Relaxed surfaces of Y4C3 (I-43d)

Miller indices refer to the conventional cell with roughly a = 7.8 Å. A slab's termination, or an adsorbate's site, needn't be the most stable one. Unless it was free, the lattice is the bulk crystal's, which may come from another functional.

A (100) slab (18 C and 24 Y atoms), relaxed in r2SCAN with the first 16 atoms held:
42
Lattice="7.878 0 0 0 7.878 0 0 0 27.1169" pbc="T T F"
C 2.954 0 11.589
C 4.924 3.939 11.589
Y 5.556 1.617 11.942
Y 2.322 2.322 11.942
C 0 1.969 12.574
Y 7.525 4.292 13.206
Y 0.353 7.525 13.206
C 1.969 4.924 13.558
C 5.908 6.893 13.558
Y 4.292 4.292 13.911
Y 3.586 7.525 13.911
C 3.939 1.969 14.543
Y 6.261 1.617 15.175
Y 1.617 2.322 15.175
C 0.985 0 15.528
C 6.893 3.939 15.528
Y 2.065 5.083 7.898
Y 6.213 6.446 8.2
C 4.057 5.855 8.926
Y 3.513 0.307 9.285
Y 4.479 3.504 9.335
C 0.65 6.097 9.31
C 5.82 0.853 9.645
C 2.06 3.005 9.57
Y 7.67 3.814 9.86
Y 0.27 0.6 9.962
C 7.7 6.133 10.517
Y 2.32 5.599 11.119
Y 5.46 6.296 11.264
Y 6.357 6.296 15.853
Y 1.619 5.599 15.998
C 4.117 6.133 16.6
Y 3.669 0.6 17.155
Y 4.147 3.814 17.257
C 5.997 0.853 17.472
C 1.879 3.005 17.547
Y 0.426 0.307 17.832
Y 7.338 3.504 17.782
C 3.289 6.097 17.807
C 7.76 5.855 18.191
Y 5.604 6.446 18.917
Y 1.874 5.083 19.219

A (100) slab (18 C and 24 Y atoms), relaxed in r2SCAN with the first 17 atoms held:
42
Lattice="7.878 0 0 0 7.878 0 0 0 26.485" pbc="T T F"
C 0 5.908 10.957
Y 2.322 5.556 11.589
Y 5.556 6.261 11.589
C 2.954 0 11.942
C 4.924 3.939 11.942
Y 5.556 1.617 12.295
Y 2.322 2.322 12.295
C 0 1.969 12.927
Y 7.525 4.292 13.558
Y 0.353 7.525 13.558
C 1.969 4.924 13.911
C 5.908 6.893 13.911
Y 4.292 4.292 14.264
Y 3.586 7.525 14.264
C 3.939 1.969 14.896
Y 6.261 1.617 15.528
Y 1.617 2.322 15.528
Y 6.36 1.703 7.671
Y 1.518 2.236 7.671
C 0.429 0.077 7.982
C 7.449 3.862 7.982
Y 1.618 5.815 8.229
Y 6.26 6.002 8.229
C 3.939 5.908 9.112
Y 3.641 0.369 9.657
Y 4.236 3.57 9.657
C 5.855 1.288 9.905
C 2.023 2.651 9.905
Y 0.27 0.373 10.333
Y 7.608 3.566 10.333
C 0.738 0.046 15.833
C 7.14 3.893 15.833
Y 1.569 5.694 16.302
Y 6.309 6.123 16.302
C 3.939 5.908 16.628
Y 3.771 0.367 17.634
Y 4.107 3.572 17.634
C 5.856 1.551 17.848
C 2.022 2.388 17.848
Y 0.143 0.373 18.197
Y 7.735 3.566 18.197
C 0 5.908 18.154

A (310) slab (30 C and 40 Y atoms), relaxed in r2SCAN with the first 22 atoms held:
70
Lattice="7.878 0 0 -3.939 12.4561 0 0 0 27.3565" pbc="T T F"
Y 3.586 6.005 11.563
Y 1.617 12.233 11.563
C 5.908 2.18 11.698
C 3.939 11.522 11.698
Y 0.353 6.674 11.786
Y -1.617 12.01 12.233
C 2.954 8.096 12.632
Y 6.261 4.183 13.032
Y 0.353 9.519 13.478
C 1.969 1.557 13.567
C 3.939 4.671 13.567
Y 1.617 3.96 13.702
Y 3.586 10.188 13.702
C 0.985 11.833 13.878
Y 7.525 1.022 14.055
Y 5.556 7.251 14.055
C 0 6.539 14.189
C -1.969 9.654 14.189
Y 4.292 1.692 14.278
Y 2.322 7.027 14.724
C -0.985 3.114 15.124
Y -1.617 11.657 15.523
Y 2.219 1.926 8.128
Y 4.233 7.531 8.375
Y 5.748 1.496 8.618
C 0.038 2.65 8.733
Y -0.297 7.921 8.843
C -2.48 9.534 8.904
C 3.809 3.55 9.007
Y 1.696 4.829 9.086
Y -0.388 11.101 9.118
C 1.903 11.744 9.173
Y -3.606 11.641 9.299
C 2.098 7.221 9.367
Y 6.079 4.357 9.606
C 2.549 0.597 10.034
C -1.796 6.751 10.203
Y 2.283 9.299 10.544
Y 0.375 2.107 11.008
C -0.013 9.559 11.066
Y 3.553 2.686 11.204
Y -2.332 8.938 11.188
C 1.327 4.421 11.409
C 5.951 6.019 11.419
Y 4.289 4.573 16.021
C -3.877 12.309 16.074
Y -0.398 5.156 16.214
C 1.962 8.967 16.175
Y 1.753 11.412 16.226
C 5.206 6.776 16.355
Y 1.588 2.207 16.515
Y -0.389 8.533 16.603
C 3.917 1.553 16.651
Y 4.316 9.035 16.804
Y 6.179 1.926 17.204
C 1.96 4.628 17.15
C -1.415 10.623 17.753
C 5.898 4.022 18.323
Y 2.066 6.709 18.374
Y -3.561 12.083 18.487
Y 3.606 0.118 18.614
C 1.954 11.892 18.578
Y 5.559 6.384 18.718
C 1.493 1.795 18.837
C -0.176 7.609 18.775
Y 3.487 3.406 18.888
C 3.996 8.545 19.067
Y 1.854 9.679 19.12
Y 0.248 3.743 19.283
Y -1.722 9.276 19.663

A (310) slab (30 C and 40 Y atoms), relaxed in r2SCAN with the first 22 atoms held:
70
Lattice="7.878 0 0 -3.939 12.4561 0 0 0 27.3565" pbc="T T F"
Y 3.586 6.005 11.563
Y 1.617 12.233 11.563
C 5.908 2.18 11.698
C 3.939 11.522 11.698
Y 0.353 6.674 11.786
Y -1.617 12.01 12.233
C 2.954 8.096 12.632
Y 6.261 4.183 13.032
Y 0.353 9.519 13.478
C 1.969 1.557 13.567
C 3.939 4.671 13.567
Y 1.617 3.96 13.702
Y 3.586 10.188 13.702
C 0.985 11.833 13.878
Y 7.525 1.022 14.055
Y 5.556 7.251 14.055
C 0 6.539 14.189
C -1.969 9.654 14.189
Y 4.292 1.692 14.278
Y 2.322 7.027 14.724
C -0.985 3.114 15.124
Y -1.617 11.657 15.523
Y 2.219 1.932 8.127
Y 4.228 7.527 8.383
Y 5.745 1.487 8.607
C 0.03 2.65 8.734
Y -0.307 7.924 8.844
C -2.484 9.529 8.907
C 3.804 3.566 9.014
Y 1.69 4.83 9.089
Y -0.391 11.112 9.11
C 1.905 11.738 9.178
Y -3.605 11.639 9.291
C 2.085 7.222 9.371
Y 6.076 4.356 9.604
C 2.552 0.604 10.04
C -1.804 6.751 10.211
Y 2.278 9.304 10.54
Y 0.372 2.104 11.004
C -0.016 9.569 11.075
Y 3.552 2.686 11.202
Y -2.334 8.941 11.189
C 1.324 4.42 11.415
C 5.951 6.018 11.428
Y 4.295 4.566 16.009
C -3.876 12.301 16.075
Y -0.402 5.163 16.212
C 1.965 8.928 16.246
Y 1.763 11.389 16.231
C 5.198 6.779 16.357
Y 1.571 2.208 16.506
Y -0.4 8.539 16.604
C 3.912 1.615 16.677
Y 4.33 9.044 16.808
Y 6.189 1.924 17.205
C 1.958 4.635 17.16
C -1.403 10.624 17.749
C 5.908 4.026 18.315
Y 2.074 6.763 18.296
Y -3.56 12.09 18.498
Y 3.61 0.107 18.616
C 1.956 11.896 18.571
Y 5.557 6.391 18.716
C 1.466 1.813 18.828
Y 3.481 3.379 18.828
C -0.179 7.6 18.768
C 4.011 8.552 19.073
Y 1.862 9.689 19.136
Y 0.246 3.777 19.27
Y -1.707 9.283 19.672

A (332) slab (42 C and 56 Y atoms), relaxed in r2SCAN with the first 34 atoms held:
98
Lattice="11.1411 0 0 0 13.0641 0 0 0 26.9696" pbc="T T F"
C 2.089 2.672 11.37
C 9.052 9.204 11.37
C 10.445 0.297 11.789
Y 5.072 2.056 11.849
C 0.696 6.829 11.789
Y 6.07 8.588 11.849
Y 2.785 4.689 12.538
Y 8.356 11.221 12.538
Y 0 2.482 12.601
Y 0 9.014 12.601
Y 7.857 3.838 12.689
Y 3.284 10.37 12.689
C 6.963 0.891 12.839
C 4.178 7.423 12.839
C 7.66 6.235 13.049
C 3.482 12.767 13.049
C 4.874 3.86 13.469
Y 10.642 5.619 13.529
C 6.267 10.392 13.469
Y 0.499 12.151 13.529
Y 2.785 1.72 14.218
Y 8.356 8.252 14.218
Y 5.571 6.045 14.281
Y 5.571 12.577 14.281
Y 8.855 0.868 14.368
Y 2.286 7.401 14.368
C 1.393 4.454 14.519
C 9.748 10.986 14.519
C 9.052 3.266 14.729
C 2.089 9.798 14.729
C 0.696 0.891 15.149
C 10.445 7.423 15.149
Y 6.07 2.65 15.208
Y 5.072 9.182 15.208
Y 2.305 6.048 7.817
Y 8.836 12.58 7.817
C 10.865 4.737 8.114
C 0.276 11.269 8.114
C 10.867 6.031 8.25
C 0.274 12.563 8.25
C 8.731 1.775 8.381
C 2.41 8.307 8.381
Y 6.192 1.729 8.543
Y 4.949 8.261 8.543
Y 10.989 2.052 8.655
Y 0.152 8.584 8.655
Y 8.481 4.103 9.073
Y 2.66 10.635 9.073
Y 3.303 3.05 9.394
Y 7.838 9.582 9.394
C 4.374 0.763 9.78
C 6.767 7.296 9.78
C 3.202 5.448 9.864
C 7.939 11.98 9.864
C 6.44 3.301 10.208
C 4.701 9.833 10.208
Y 0.628 4.928 10.38
Y 10.513 11.46 10.38
Y 5.513 5.468 10.695
Y 5.628 12 10.695
Y 8.404 1.146 10.819
Y 2.737 7.678 10.819
Y 2.339 0.3 10.997
Y 8.802 6.832 10.997
C 9.739 3.88 11.152
C 1.402 10.412 11.152
Y 8.354 5.343 15.892
Y 2.787 11.875 15.892
Y 11.124 3.12 15.956
Y 3.284 4.414 16.045
Y 0.017 9.652 15.956
Y 7.857 10.946 16.045
C 4.08 1.734 16.479
C 7.062 8.266 16.479
C 7.726 0.323 16.601
C 3.415 6.855 16.601
C 6.127 4.508 16.683
C 5.014 11.04 16.683
Y 0.457 6.229 16.852
Y 10.685 12.761 16.852
Y 8.49 2.562 17.524
Y 2.651 9.094 17.524
Y 5.513 0.128 17.602
C 9.824 4.775 17.573
Y 5.628 6.66 17.602
C 1.317 11.307 17.573
Y 2.032 1.607 17.905
Y 9.109 8.139 17.905
C 1.916 4.049 18.085
C 9.225 10.581 18.085
C 10.561 1.665 18.265
C 0.581 8.197 18.265
Y 5.14 3.389 18.426
Y 6.001 9.921 18.426
Y 2.722 6.098 18.922
Y 8.419 12.63 18.922
Y 10.983 3.758 19.258
Y 0.158 10.29 19.258

A (211) slab (24 C and 32 Y atoms), relaxed in r2SCAN with the first 22 atoms held:
56
Lattice="6.8225 0 0 0 11.1411 0 0 0 27.4209" pbc="T T F"
C 0.569 0.696 11.556
C 3.98 4.874 11.556
C 6.254 7.66 12.36
C 2.843 9.052 12.36
Y 2.07 6.07 12.474
Y 5.482 10.642 12.474
C 3.98 1.393 12.762
C 0.569 4.178 12.762
Y 2.07 0 13.339
Y 5.482 5.571 13.339
Y 6.619 2.286 14.082
Y 3.208 3.284 14.082
Y 0.611 8.356 14.37
Y 4.022 8.356 14.37
C 2.843 6.267 14.772
C 6.254 10.445 14.772
C 1.706 2.089 15.576
C 5.117 3.482 15.576
Y 4.345 0.499 15.69
Y 0.933 5.072 15.69
C 6.254 6.963 15.979
C 2.843 9.748 15.979
Y 2.44 1.874 7.757
Y 5.851 3.697 7.757
Y 6.448 7.872 8.042
Y 3.036 8.84 8.042
C 5.275 5.924 8.471
C 1.864 10.788 8.471
C 4.369 2.189 9.024
C 0.958 3.382 9.024
Y 6.55 0.433 9.181
Y 3.139 5.137 9.181
C 1.67 7.211 9.366
C 5.081 9.5 9.366
Y 3.338 0.024 10.244
Y 6.75 5.546 10.244
Y 4.345 7.778 10.912
Y 0.934 8.934 10.912
Y 1.811 2.751 11.206
Y 5.222 2.82 11.206
Y 0.919 0.04 16.576
Y 4.33 5.53 16.576
Y 2.117 7.782 17.313
Y 5.529 8.929 17.313
Y 6.27 2.725 17.78
Y 2.859 2.845 17.78
C 5.15 0.45 17.944
C 1.739 5.121 17.944
C 4.179 7.442 18.536
C 0.768 9.27 18.536
C 1.518 1.177 18.757
C 4.929 4.393 18.757
Y 6.451 6.149 18.813
Y 3.04 10.562 18.813
Y 3.279 5.644 19.69
Y 6.69 11.067 19.69
